Relaxed point defects in Ba6CeO8 (Fm-3m)

Each is one defect in a periodic cell, named by the atoms that it adds and removes. Nearby atoms may have rearranged, and its site needn't be the most stable one. Unless it was free, the lattice is the bulk crystal's, which may come from another functional.

N in place of one O atom (Ba24Ce4NO31, charge -1), loosely relaxed in r2SCAN:
60
Lattice="0 10.9167 0 -10.9167 0 0 0 0 10.9167" pbc="T T T"
Ce -10.852 0.002 0.008
O -5.443 3.177 0.003
Ce -5.46 5.456 0
O -3.169 5.46 0.001
Ba -8.208 8.207 0.001
O -5.45 5.458 2.288
O -0.025 -0.001 2.355
Ba -10.912 2.716 2.715
Ba -5.465 2.711 2.714
O -2.734 2.733 2.73
O -8.184 2.75 2.746
Ba -8.181 5.467 2.717
Ba -2.722 5.457 2.73
Ba -10.905 8.197 2.72
O -8.182 8.173 2.742
Ba -5.466 8.205 2.71
O -2.732 8.182 2.729
Ba -8.211 10.915 2.71
Ba -2.714 10.915 2.723
O -5.444 0 3.176
O -10.914 5.456 3.173
Ba -8.189 8.2 5.448
Ce -5.46 10.916 5.45
O -7.727 -0.001 5.452
O -3.169 0.002 5.457
O -5.45 2.293 5.458
Ba -8.183 2.717 5.462
Ba -2.719 2.73 5.454
O -10.912 3.177 5.454
O -8.632 5.458 5.457
O -2.291 5.462 5.457
Ce -0.002 5.462 5.453
O -10.915 7.745 5.456
Ba -2.72 8.193 5.454
O -5.453 8.622 5.458
O -5.444 0.004 7.726
O -10.915 5.462 7.733
Ba -8.213 0.001 8.201
Ba -10.905 2.724 8.195
O -8.182 2.743 8.169
Ba -5.467 2.716 8.208
O -2.732 2.73 8.18
Ba -8.186 5.447 8.197
Ba -2.723 5.452 8.188
Ba -10.907 8.199 8.196
O -8.18 8.165 8.165
Ba -5.461 8.214 8.205
O -2.73 8.179 8.182
Ba -2.717 10.913 8.191
O -0.027 0.001 8.569
O -5.452 5.463 8.628
N -8.692 0 10.915
O -2.293 0.002 10.915
O -0.026 2.354 10.914
Ba -8.209 2.713 10.911
Ba -2.716 2.727 10.913
O -7.727 5.459 10.914
O -5.444 7.736 10.914
Ba -2.719 8.196 10.916
O -0.026 8.564 10.916

N in place of one O atom (Ba24Ce4NO31, charge +1, atomic moments summing to 1.4 μB), relaxed in r2SCAN:
60
Lattice="0 10.9167 0 -10.9167 0 0 0 0 10.9167" pbc="T T T"
Ce -10.91 0.007 0.003
O -8.617 0.009 0.018
O -2.277 0.006 0.003
O -10.907 2.299 0.016
O -5.458 3.165 0.01
O -7.75 5.458 0.008
Ce -5.459 5.456 0.001
O -3.178 5.453 0.006
O -5.462 7.737 0.005
O -10.91 8.64 0.006
O -10.902 0.018 2.292
O -5.475 5.444 2.296
N -8.208 2.71 2.73
Ba -5.366 2.733 2.729
O -2.734 2.73 2.726
Ba -0.097 2.731 2.723
Ba -2.729 5.493 2.725
Ba -8.189 5.55 2.724
O -8.187 8.182 2.726
Ba -5.424 8.186 2.725
O -2.728 8.189 2.725
Ba -0.031 8.191 2.727
Ba -8.186 10.819 2.725
Ba -2.732 10.886 2.722
O -5.478 0.021 3.153
O -10.898 5.44 3.152
O -7.748 0.004 5.442
Ce -5.461 0.008 5.447
O -3.178 0.005 5.445
O -5.465 2.302 5.434
O -10.913 3.166 5.444
Ce -10.908 5.452 5.446
O -8.614 5.451 5.435
O -2.275 5.453 5.443
O -10.91 7.737 5.445
O -5.461 8.642 5.445
Ba -2.724 2.727 5.491
Ba -8.185 8.188 5.49
Ba -2.729 8.189 5.467
Ba -8.185 2.736 5.581
O -5.464 0.011 7.724
O -10.908 5.456 7.724
O -8.188 2.729 8.187
Ba -5.425 2.732 8.18
O -2.727 2.732 8.184
Ba -0.027 2.734 8.189
Ba -8.187 5.49 8.186
Ba -2.73 5.469 8.182
O -8.186 8.189 8.183
Ba -5.447 8.19 8.185
O -2.727 8.189 8.183
Ba -0.006 8.19 8.183
Ba -8.188 10.887 8.182
Ba -2.728 10.91 8.183
O -10.909 0.01 8.642
O -5.465 5.454 8.642
Ba -8.181 2.727 10.79
Ba -2.733 2.729 10.876
Ba -8.188 8.188 10.875
Ba -2.727 8.186 10.899

N in place of one O atom (Ba24Ce4NO31, charge +3, atomic moments summing to 1.5 μB), loosely relaxed in r2SCAN:
60
Lattice="0 10.9167 0 -10.9167 0 0 0 0 10.9167" pbc="T T T"
O -2.488 0.001 0.011
Ba -8.242 2.877 0.036
O -5.574 3.182 0.01
O -5.574 7.73 0.008
Ba -8.243 8.042 0.036
O -7.829 5.459 0.069
N -9.173 0.004 0.861
O -10.078 10.912 1.776
O -5.413 5.46 2.282
O -2.646 2.704 2.711
Ba -5.419 2.783 2.741
Ba -10.875 2.871 2.665
Ba -2.724 5.458 2.696
Ba -10.875 8.044 2.665
Ba -5.418 8.137 2.741
O -2.645 8.214 2.711
Ba -2.806 0 2.77
O -8.15 2.688 2.769
O -8.149 8.229 2.769
Ba -8.065 5.458 2.852
Ba -7.811 0 3.146
O -10.845 5.457 3.082
O -5.279 0.002 3.202
O -10.9 3.189 5.339
O -10.901 7.733 5.335
Ba -2.726 2.774 5.432
Ce -10.912 5.461 5.413
O -2.26 5.458 5.412
Ba -2.726 8.142 5.433
O -3.143 -0.001 5.463
O -5.464 2.245 5.451
Ba -8.169 2.787 5.505
O -8.622 5.457 5.504
Ba -8.171 8.129 5.505
O -5.464 8.67 5.45
Ce -5.375 10.915 5.549
O -7.736 -0.001 5.659
O -0.016 5.457 7.675
O -5.452 0.001 7.777
Ba -8.143 0 8.132
Ba -2.841 -0.001 8.074
Ba -0.022 2.763 8.075
Ba -0.022 8.15 8.072
O -2.731 2.719 8.184
Ba -5.481 2.777 8.185
Ba -8.224 5.458 8.193
Ba -2.753 5.458 8.156
Ba -5.479 8.143 8.184
O -2.73 8.197 8.185
O -8.205 2.708 8.271
O -8.204 8.208 8.271
O -10.9 10.915 8.454
O -5.502 5.459 8.659
Ce -0.407 0 10.531
O -0.135 2.141 10.786
O -0.134 8.776 10.785
Ba -2.84 2.774 10.892
Ce -5.495 5.455 10.916
O -3.228 5.458 10.898
Ba -2.839 8.144 10.892

N in place of one O atom (Ba24Ce4NO31, atomic moments summing to 0.7 μB), loosely relaxed in r2SCAN:
60
Lattice="0 10.9167 0 -10.9167 0 0 0 0 10.9167" pbc="T T T"
Ce -10.905 0.002 0
Ba -2.698 2.74 0
Ba -8.247 8.1 0.001
O -0.018 -0.001 2.313
O -5.459 5.459 2.273
Ba -2.698 0.008 2.738
O -8.187 2.737 2.73
Ba -5.46 2.697 2.694
O -2.736 2.735 2.727
Ba -0.007 2.734 2.719
Ba -8.167 5.463 2.746
Ba -2.751 5.46 2.737
O -8.185 8.185 2.731
Ba -5.461 8.218 2.691
O -2.732 8.19 2.726
Ba 0.001 8.179 2.723
Ba -8.249 0.001 2.813
O -5.471 0 3.168
O -0.002 5.458 3.174
Ce -5.456 0.003 5.45
O 0.001 3.182 5.45
O -0.002 7.747 5.449
O -5.458 2.283 5.451
Ba -8.171 2.747 5.457
Ba -2.744 2.737 5.452
O -8.621 5.455 5.454
O -2.294 5.457 5.452
Ce -0.003 5.466 5.452
Ba -8.173 8.159 5.454
Ba -2.748 8.174 5.458
O -5.46 8.638 5.451
O -7.749 10.913 5.451
O -3.167 10.914 5.453
O -5.469 0 7.732
O -0.001 5.457 7.729
Ba -8.24 0.006 8.092
Ba -2.702 0.002 8.167
O -8.186 2.737 8.179
Ba -5.463 2.702 8.208
O -2.734 2.734 8.182
Ba -0.002 2.728 8.18
Ba -8.173 5.459 8.159
Ba -2.745 5.464 8.169
O -8.183 8.185 8.179
Ba -5.455 8.214 8.211
O -2.732 8.189 8.183
Ba -0.003 8.183 8.175
O -5.46 5.458 8.639
O -0.016 10.914 8.601
N -8.718 0.001 10.913
O -0.014 2.318 10.907
Ba -8.236 2.817 10.913
O -5.466 3.172 10.91
O -7.748 5.46 10.911
Ce -5.457 5.459 10.915
O -3.169 5.454 10.913
O -5.471 7.745 10.909
Ba -2.704 8.168 10.912
O -0.019 8.601 10.908
O -2.215 10.914 10.911

N in place of one O atom (Ba24Ce4NO31, charge +2, atomic moments summing to 0.7 μB), loosely relaxed in r2SCAN:
60
Lattice="0 10.9167 0 -10.9167 0 0 0 0 10.9167" pbc="T T T"
O -5.572 3.186 0.017
Ce -5.512 5.462 0.013
O -5.573 7.736 0.015
O -2.462 10.916 0.016
Ba -8.246 2.813 0.06
O -7.824 5.458 0.086
Ba -8.248 8.103 0.06
N -8.935 -0.001 0.533
O -9.875 10.912 1.543
O -5.415 5.459 2.306
Ba -10.871 2.858 2.644
Ba -10.87 8.064 2.644
O -2.646 2.698 2.716
Ba -5.429 2.772 2.749
Ba -2.723 5.459 2.694
Ba -5.429 8.146 2.748
O -2.644 8.219 2.716
Ba -2.829 0.001 2.767
O -8.156 2.717 2.805
Ba -8.085 5.458 2.845
O -8.155 8.198 2.806
Ba -7.867 0.001 3.07
O -10.861 5.46 3.072
O -5.292 0 3.202
O 0 3.176 5.335
O -0.001 7.733 5.333
Ba -2.73 2.762 5.439
O -2.275 5.46 5.421
Ce -0.012 5.453 5.412
Ba -2.731 8.158 5.439
O -3.156 0.001 5.47
O -5.473 2.257 5.456
Ba -8.193 2.768 5.528
O -8.646 5.459 5.526
Ba -8.191 8.153 5.527
O -5.471 8.658 5.457
Ce -5.403 -0.001 5.55
O -7.726 0.001 5.67
O -0.034 5.46 7.675
O -5.452 0 7.783
Ba -2.818 -0.001 8.12
Ba -0.033 2.749 8.099
Ba -0.033 8.173 8.098
Ba -8.145 -0.001 8.213
O -2.747 2.726 8.18
Ba -5.489 2.773 8.185
Ba -8.251 5.457 8.24
Ba -2.747 5.459 8.181
Ba -5.489 8.142 8.186
O -2.747 8.19 8.18
O -8.214 2.714 8.285
O -8.214 8.201 8.284
O -0.008 0.001 8.452
O -5.512 5.458 8.666
Ce -0.308 10.915 10.6
O -0.154 2.205 10.79
O -0.155 8.708 10.788
Ba -2.841 2.749 10.894
O -3.245 5.457 10.908
Ba -2.842 8.164 10.892
